Relaxed surfaces of TiMo2 (P-3m1)

Miller indices refer to the conventional cell with roughly a = 4.5 Å, c = 2.8 Å. A slab's termination, or an adsorbate's site, needn't be the most stable one. Unless it was free, the lattice is the bulk crystal's, which may come from another functional.

A (01-11) slab (14 Mo and 7 Ti atoms), relaxed in r2SCAN:
21
Lattice="4.4061 0 0 -2.2031 4.7358 0 0 0 28.348" pbc="T T F"
Ti 0 1.667 7.341
Mo 2.203 0.09 7.501
Mo 2.203 3.393 7.583
Mo 2.203 1.747 9.632
Ti 0 3.343 9.63
Mo 0 0.245 9.713
Ti 2.203 0.267 11.908
Mo 2.203 3.389 11.881
Mo 0 1.889 11.955
Mo 0 0.3 14.136
Ti 2.203 1.909 14.174
Mo 0 3.518 14.212
Mo 0 1.929 16.393
Ti 2.203 3.551 16.439
Mo 2.203 0.43 16.467
Mo 0 3.573 18.635
Ti 0 0.476 18.718
Mo 2.203 2.072 18.716
Mo 2.203 0.426 20.765
Mo 2.203 3.729 20.847
Ti 0 2.152 21.007

A (11-20) slab (14 Mo and 7 Ti atoms), relaxed in r2SCAN:
21
Lattice="2.8049 0 0 0 7.6316 0 0 0 27.9184" pbc="T T F"
Ti 0 0 7.323
Mo 1.816 2.534 7.48
Mo 0.989 5.098 7.48
Mo 0.985 1.27 9.54
Ti 0 3.816 9.546
Mo 1.82 6.361 9.54
Ti 0 0 11.746
Mo 1.816 2.541 11.767
Mo 0.989 5.09 11.767
Mo 0.987 1.273 13.959
Ti 0 3.816 13.959
Mo 1.817 6.359 13.959
Ti 0 0 16.172
Mo 1.816 2.541 16.151
Mo 0.989 5.09 16.151
Mo 0.985 1.27 18.378
Ti 0 3.816 18.373
Mo 1.82 6.361 18.378
Mo 1.816 2.534 20.439
Mo 0.989 5.098 20.439
Ti 0 0 20.595

A (10-11) slab (14 Mo and 7 Ti atoms), relaxed in r2SCAN:
21
Lattice="4.4061 0 0 2.2031 4.7358 0 0 0 29.6788" pbc="T T F"
Mo 4.406 4.513 7.649
Ti 4.406 1.722 8.027
Mo 2.203 3.868 8.823
Mo 2.203 1.256 9.621
Ti 4.406 3.332 10.289
Mo 4.406 0.715 11.044
Mo 2.203 2.904 11.901
Ti 2.203 0.26 12.573
Mo 4.406 2.361 13.293
Mo 2.203 4.548 14.123
Ti 2.203 1.909 14.839
Mo 4.406 4.006 15.555
Mo 4.406 1.458 16.386
Ti 2.203 3.558 17.106
Mo 2.203 0.915 17.778
Mo 4.406 3.103 18.634
Ti 4.406 0.487 19.39
Mo 2.203 2.562 20.057
Mo 4.406 4.686 20.856
Ti 4.406 2.097 21.651
Mo 2.203 4.041 22.03

A (10-10) slab (8 Mo and 4 Ti atoms), relaxed in r2SCAN with the first 4 atoms held:
12
Lattice="2.8049 0 0 0 4.4061 0 0 0 28.6913" pbc="T T F"
Mo 0.99 0 12.438
Mo 1.815 2.203 13.71
Ti 0 0 14.982
Mo 0.99 2.203 16.254
Ti 2.627 0 7.469
Mo 0.974 2.203 8.65
Mo 1.792 0 9.879
Ti 2.787 2.203 11.169
Mo 1.821 0 17.511
Ti 0.003 2.203 18.837
Mo 1.017 0 20.061
Mo 1.913 2.203 21.157

A (0001) slab (12 Mo and 6 Ti atoms), relaxed in r2SCAN with the first 8 atoms held:
18
Lattice="4.4061 0 0 -2.2031 3.8158 0 0 0 30.5399" pbc="T T F"
Mo 2.203 1.272 11.97
Ti 0 0 12.96
Mo 0 2.544 13.949
Mo 2.203 1.272 14.775
Ti 0 0 15.765
Mo 0 2.544 16.754
Mo 2.203 1.272 17.58
Ti 0 0 18.57
Ti 0 0 7.427
Mo 0 2.544 8.461
Mo 2.203 1.272 9.117
Ti 0 0 10.154
Mo 0 2.544 11.145
Mo 0 2.544 19.544
Mo 2.203 1.272 20.363
Ti 0 0 21.455
Mo 0 2.544 22.209
Mo 2.203 1.272 22.866

A (01-12) slab (40 Mo and 20 Ti atoms), relaxed in r2SCAN:
60
Lattice="4.4061 0 0 0 16.2615 0 0 0 27.8636" pbc="T T F"
Ti 0 16.227 7.497
Mo 2.203 1.627 8.067
Mo 2.203 9.868 8.155
Mo 0 2.98 8.329
Mo 0 11.279 8.347
Ti 2.203 4.589 8.607
Ti 2.203 12.765 8.576
Mo 0 14.289 9.247
Mo 0 6.138 9.297
Mo 2.203 15.715 9.512
Mo 2.203 7.567 9.571
Ti 0 9.105 9.889
Ti 0 0.978 10.003
Mo 2.203 2.538 10.49
Mo 2.203 10.678 10.485
Mo 0 4.021 10.828
Mo 0 12.158 10.812
Ti 2.203 5.547 11.265
Ti 2.203 13.674 11.294
Mo 0 7.082 11.801
Mo 0 15.213 11.822
Mo 2.203 8.553 12.14
Mo 2.203 0.414 12.163
Ti 0 1.96 12.622
Ti 0 10.088 12.591
Mo 2.203 3.49 13.098
Mo 2.203 11.623 13.115
Mo 0 4.949 13.439
Mo 0 13.072 13.456
Ti 2.203 6.494 13.909
Ti 2.203 14.605 13.954
Mo 0 8.027 14.408
Mo 0 16.151 14.424
Mo 2.203 9.476 14.749
Mo 2.203 1.348 14.766
Ti 0 2.878 15.241
Ti 0 11.011 15.272
Mo 2.203 4.424 15.7
Mo 2.203 12.547 15.724
Mo 0 5.886 16.041
Mo 0 14.017 16.063
Ti 2.203 7.425 16.57
Ti 2.203 15.552 16.598
Mo 0 0.817 17.036
Mo 0 8.941 17.051
Mo 2.203 2.301 17.373
Mo 2.203 10.422 17.379
Ti 0 3.86 17.86
Ti 0 11.994 17.974
Mo 2.203 13.532 18.293
Mo 2.203 5.384 18.351
Mo 0 6.81 18.617
Mo 0 14.961 18.567
Ti 2.203 0.249 19.256
Ti 2.203 8.335 19.288
Mo 0 1.858 19.534
Mo 0 9.821 19.516
Mo 2.203 11.231 19.709
Mo 2.203 3.211 19.797
Ti 0 4.873 20.367

A (21-30) slab (40 Mo and 20 Ti atoms), relaxed in r2SCAN:
60
Lattice="2.8049 0 0 0 23.315 0 0 0 29.1224" pbc="T T F"
Ti 2.75 23.252 7.516
Mo 0.958 9.053 8.039
Mo 0.985 20.873 7.986
Mo 1.777 6.66 8.418
Mo 1.792 18.334 8.465
Ti 2.727 4.134 8.703
Ti 0.015 15.856 8.75
Mo 0.98 1.678 9.315
Mo 0.97 13.352 9.347
Mo 1.828 10.837 9.722
Mo 1.82 22.487 9.799
Ti 0.019 8.337 10.24
Ti 2.796 19.977 10.262
Mo 0.977 5.806 10.693
Mo 0.982 17.476 10.721
Mo 1.8 3.334 11.15
Mo 1.816 14.985 11.167
Ti 0.017 12.497 11.615
Ti 2.787 0.844 11.711
Mo 0.997 10.009 12.155
Mo 0.99 21.649 12.198
Mo 1.821 7.495 12.643
Mo 1.817 19.144 12.675
Ti 2.802 4.991 13.087
Ti 0 16.641 13.12
Mo 0.983 2.51 13.605
Mo 0.989 14.159 13.596
Mo 1.814 0.008 14.099
Mo 1.818 11.673 14.057
Ti 0.008 9.168 14.539
Ti 2.797 20.808 14.583
Mo 0.991 6.654 15.023
Mo 0.987 18.304 15.065
Mo 1.822 4.151 15.518
Mo 1.816 15.818 15.526
Ti 0.003 1.67 16.036
Ti 0 13.335 16.003
Mo 0.988 10.832 16.448
Mo 0.984 22.481 16.479
Mo 1.815 8.327 16.925
Mo 1.808 19.967 16.967
Ti 0.018 5.818 17.412
Ti 2.788 17.479 17.507
Mo 1.005 3.328 17.972
Mo 0.989 14.992 17.956
Mo 1.828 0.855 18.429
Mo 1.823 12.5 18.401
Ti 0.009 10 18.861
Ti 2.785 21.64 18.883
Mo 0.985 7.49 19.323
Mo 0.977 19.139 19.4
Mo 1.824 4.983 19.807
Mo 1.835 16.625 19.775
Ti 0.078 2.528 20.419
Ti 2.79 14.12 20.372
Mo 1.028 0.001 20.704
Mo 1.013 11.643 20.657
Mo 1.819 9.103 21.137
Mo 1.847 20.923 21.084
Ti 0.055 6.724 21.606

A (12-31) slab (20 Mo and 10 Ti atoms), relaxed in r2SCAN:
30
Lattice="5.2232 0 0 -1.1541 7.0393 0 0 0 26.2935" pbc="T T F"
Ti 2.148 3.787 7.389
Mo 0.852 1.659 7.567
Mo 3.401 6.357 7.641
Ti 0.677 5.969 8.558
Mo 3.168 1.322 8.708
Mo 4.577 3.568 8.664
Ti 0.357 0.929 9.9
Mo 3.064 5.585 9.911
Mo 1.65 3.313 9.974
Mo 2.72 0.513 11.23
Ti 4.054 2.897 11.228
Mo 0.175 5.289 11.242
Mo 5.034 0.229 12.527
Mo 1.228 2.508 12.484
Ti 2.563 4.884 12.506
Mo 3.545 2.222 13.809
Mo -0.26 4.501 13.767
Ti 1.057 6.886 13.788
Ti 0.719 1.834 15.066
Mo 2.054 4.218 15.064
Mo 3.445 6.481 15.051
Mo 3.123 1.418 16.319
Ti 4.417 3.802 16.393
Mo 0.556 6.185 16.383
Mo 0.197 1.163 17.629
Mo 1.606 3.408 17.585
Ti 2.943 5.8 17.736
Mo 3.922 3.071 18.726
Mo 0.218 5.413 18.653
Ti 2.626 0.944 18.905

A (10-12) slab (20 Mo and 10 Ti atoms), relaxed in r2SCAN:
30
Lattice="4.4061 0 0 0 8.1307 0 0 0 26.6496" pbc="T T F"
Ti 0 0.986 7.408
Mo 0 6.601 7.586
Mo 0 3.83 7.743
Mo 2.203 2.8 8.721
Ti 2.203 5.558 8.678
Mo 2.203 0.124 8.774
Ti 0 1.941 9.991
Mo 0 7.379 10.001
Mo 0 4.687 10.078
Mo 2.203 3.764 11.317
Ti 2.203 6.489 11.344
Mo 2.203 1.1 11.439
Mo 0 0.171 12.613
Ti 0 2.916 12.659
Mo 0 5.639 12.721
Mo 2.203 4.716 13.929
Mo 2.203 2.054 14.036
Ti 2.203 7.439 13.99
Mo 0 1.124 15.211
Ti 0 3.866 15.306
Mo 0 6.59 15.332
Mo 2.203 2.976 16.648
Mo 2.203 5.668 16.571
Ti 2.203 0.283 16.659
Mo 0 2.101 17.875
Mo 0 7.555 17.929
Ti 0 4.797 17.972
Mo 2.203 6.525 18.906
Mo 2.203 3.753 19.064
Ti 2.203 1.238 19.242
